Relaxed surfaces of Ba4SnAs4 (P42/nmc)

Miller indices refer to the conventional cell with roughly a = 9.4 Å, c = 7.2 Å. A slab's termination, or an adsorbate's site, needn't be the most stable one. Unless it was free, the lattice is the bulk crystal's, which may come from another functional.

A (110) slab (16 As, 16 Ba and 4 Sn atoms), relaxed in r2SCAN+rVV10:
36
Lattice="7.0011 0 0 0 13.4112 0 0 0 26.1217" pbc="T T F"
Ba 6.537 1.442 7.973
Ba 3.964 5.264 7.973
Ba 0.464 8.147 7.973
Ba 3.037 11.97 7.973
As 3.268 1.88 8.148
As 0.233 4.825 8.148
As 3.733 8.586 8.148
As 6.768 11.531 8.148
Sn 1.75 3.353 9.685
Sn 5.251 10.058 9.685
As 0.3 1.775 11.238
As 3.201 4.93 11.238
As 6.702 8.481 11.238
As 3.8 11.636 11.238
Ba 3.986 1.567 11.523
Ba 6.516 5.139 11.523
Ba 3.015 8.273 11.523
Ba 0.485 11.844 11.523
Ba 0.485 1.567 14.599
Ba 3.015 5.139 14.599
Ba 6.516 8.273 14.599
Ba 3.986 11.844 14.599
As 3.8 1.775 14.884
As 6.702 4.93 14.884
As 3.201 8.481 14.884
As 0.3 11.636 14.884
Sn 5.251 3.353 16.437
Sn 1.75 10.058 16.437
As 6.768 1.88 17.974
As 3.733 4.825 17.974
As 0.233 8.586 17.974
As 3.268 11.531 17.974
Ba 3.037 1.442 18.148
Ba 0.464 5.264 18.148
Ba 3.964 8.147 18.148
Ba 6.537 11.97 18.148

A (110) slab with O added as an adsorbate (16 As, 16 Ba, 1 O and 4 Sn atoms), relaxed in r2SCAN+rVV10 with the first 22 atoms held:
37
Lattice="7.0011 0 0 0 13.4112 0 0 0 26.1217" pbc="T T F"
Ba 6.537 1.442 6.723
Ba 3.964 5.264 6.723
Ba 0.464 8.147 6.723
Ba 3.037 11.97 6.723
As 3.268 1.88 6.898
As 0.233 4.825 6.898
As 3.733 8.586 6.898
As 6.768 11.531 6.898
Sn 1.75 3.353 8.435
Sn 5.251 10.058 8.435
As 0.3 1.775 9.988
As 3.201 4.93 9.988
As 6.702 8.481 9.988
As 3.8 11.636 9.988
Ba 3.986 1.567 10.273
Ba 6.516 5.139 10.273
Ba 3.015 8.273 10.273
Ba 0.485 11.844 10.273
Ba 0.485 1.567 13.349
Ba 3.015 5.139 13.349
Ba 6.516 8.273 13.349
Ba 3.986 11.844 13.349
As 3.818 1.767 13.625
As 6.704 4.949 13.602
As 3.14 8.463 13.69
As 0.237 11.639 13.659
Sn 5.282 3.368 15.175
Sn 1.746 10.126 15.179
As 6.804 1.905 16.711
As 3.76 4.81 16.695
As 3.278 11.545 16.733
As 0.116 8.716 16.805
Ba 3.04 1.505 16.898
Ba 0.445 5.378 16.917
Ba 6.534 12.102 16.918
Ba 3.742 8.073 17.075
O 1.341 7.628 17.602

A (110) slab with O added as an adsorbate (16 As, 16 Ba, 1 O and 4 Sn atoms), relaxed in r2SCAN+rVV10 with the first 22 atoms held:
37
Lattice="7.0011 0 0 0 13.4112 0 0 0 26.1217" pbc="T T F"
Ba 6.537 1.442 6.723
Ba 3.964 5.264 6.723
Ba 0.464 8.147 6.723
Ba 3.037 11.97 6.723
As 3.268 1.88 6.898
As 0.233 4.825 6.898
As 3.733 8.586 6.898
As 6.768 11.531 6.898
Sn 1.75 3.353 8.435
Sn 5.251 10.058 8.435
As 0.3 1.775 9.988
As 3.201 4.93 9.988
As 6.702 8.481 9.988
As 3.8 11.636 9.988
Ba 3.986 1.567 10.273
Ba 6.516 5.139 10.273
Ba 3.015 8.273 10.273
Ba 0.485 11.844 10.273
Ba 0.485 1.567 13.349
Ba 3.015 5.139 13.349
Ba 6.516 8.273 13.349
Ba 3.986 11.844 13.349
As 3.211 8.434 13.622
As 0.345 11.602 13.645
As 3.837 1.766 13.678
As 6.682 4.911 13.716
Sn 1.762 10.022 15.184
Sn 5.141 3.376 15.294
As 6.361 1.253 16.368
As 0.263 8.486 16.724
As 3.315 11.397 16.746
As 3.618 4.785 16.829
Ba 2.738 1.27 16.931
Ba 0.421 5.322 16.895
Ba 3.956 8.109 16.891
Ba 6.655 11.772 17.248
O 0.446 0.989 17.812

A (110) slab with S added as an adsorbate (16 As, 16 Ba, 1 S and 4 Sn atoms), relaxed in r2SCAN+rVV10 with the first 22 atoms held:
37
Lattice="7.0011 0 0 0 13.4112 0 0 0 26.1217" pbc="T T F"
Ba 6.537 1.442 6.723
Ba 3.964 5.264 6.723
Ba 0.464 8.147 6.723
Ba 3.037 11.97 6.723
As 3.268 1.88 6.898
As 0.233 4.825 6.898
As 3.733 8.586 6.898
As 6.768 11.531 6.898
Sn 1.75 3.353 8.435
Sn 5.251 10.058 8.435
As 0.3 1.775 9.988
As 3.201 4.93 9.988
As 6.702 8.481 9.988
As 3.8 11.636 9.988
Ba 3.986 1.567 10.273
Ba 6.516 5.139 10.273
Ba 3.015 8.273 10.273
Ba 0.485 11.844 10.273
Ba 0.485 1.567 13.349
Ba 3.015 5.139 13.349
Ba 6.516 8.273 13.349
Ba 3.986 11.844 13.349
As 3.204 8.464 13.623
As 0.307 11.647 13.612
As 3.814 1.768 13.677
As 6.757 4.915 13.663
Sn 5.227 3.411 15.169
Sn 1.75 10.069 15.164
As 0.025 1.991 16.6
As 0.259 8.585 16.714
As 3.286 11.523 16.69
As 3.808 4.837 16.789
Ba 0.489 5.342 16.945
Ba 3.985 8.205 16.903
Ba 6.616 11.992 16.984
Ba 3.25 1.387 17.105
S 6.049 1.216 18.476

A (110) slab (16 As, 16 Ba and 4 Sn atoms), relaxed in HSE06+D4 with the first 22 atoms held:
36
Lattice="7.0011 0 0 0 13.4112 0 0 0 26.1217" pbc="T T F"
Ba 6.537 1.442 6.723
Ba 3.964 5.264 6.723
Ba 0.464 8.147 6.723
Ba 3.037 11.97 6.723
As 3.268 1.88 6.898
As 0.233 4.825 6.898
As 3.733 8.586 6.898
As 6.768 11.531 6.898
Sn 1.75 3.353 8.435
Sn 5.251 10.058 8.435
As 0.3 1.775 9.988
As 3.201 4.93 9.988
As 6.702 8.481 9.988
As 3.8 11.636 9.988
Ba 3.986 1.567 10.273
Ba 6.516 5.139 10.273
Ba 3.015 8.273 10.273
Ba 0.485 11.844 10.273
Ba 0.485 1.567 13.349
Ba 3.015 5.139 13.349
Ba 6.516 8.273 13.349
Ba 3.986 11.844 13.349
As 3.789 1.781 13.638
As 6.713 4.924 13.638
As 3.213 8.487 13.638
As 0.288 11.63 13.638
Sn 5.251 3.353 15.166
Sn 1.75 10.058 15.166
As 6.779 1.891 16.689
As 3.723 4.815 16.689
As 0.222 8.596 16.689
As 3.278 11.521 16.689
Ba 3.028 1.432 16.877
Ba 0.473 5.274 16.877
Ba 3.973 8.137 16.877
Ba 6.528 11.98 16.877

A (110) slab with O added as an adsorbate (16 As, 16 Ba, 1 O and 4 Sn atoms), relaxed in HSE06+D4 with the first 22 atoms held:
37
Lattice="7.0011 0 0 0 13.4112 0 0 0 26.1217" pbc="T T F"
Ba 6.537 1.442 6.723
Ba 3.964 5.264 6.723
Ba 0.464 8.147 6.723
Ba 3.037 11.97 6.723
As 3.268 1.88 6.898
As 0.233 4.825 6.898
As 3.733 8.586 6.898
As 6.768 11.531 6.898
Sn 1.75 3.353 8.435
Sn 5.251 10.058 8.435
As 0.3 1.775 9.988
As 3.201 4.93 9.988
As 6.702 8.481 9.988
As 3.8 11.636 9.988
Ba 3.986 1.567 10.273
Ba 6.516 5.139 10.273
Ba 3.015 8.273 10.273
Ba 0.485 11.844 10.273
Ba 0.485 1.567 13.349
Ba 3.015 5.139 13.349
Ba 6.516 8.273 13.349
Ba 3.986 11.844 13.349
As 3.794 1.775 13.632
As 6.703 4.942 13.611
As 3.123 8.47 13.692
As 0.211 11.647 13.66
Sn 5.278 3.36 15.16
Sn 1.729 10.137 15.152
As 6.796 1.903 16.694
As 3.75 4.802 16.66
As 3.298 11.532 16.678
As 0.097 8.74 16.766
Ba 3.027 1.492 16.887
Ba 0.455 5.367 16.922
Ba 6.523 12.117 16.876
Ba 3.709 8.081 17.047
O 1.306 7.622 17.531
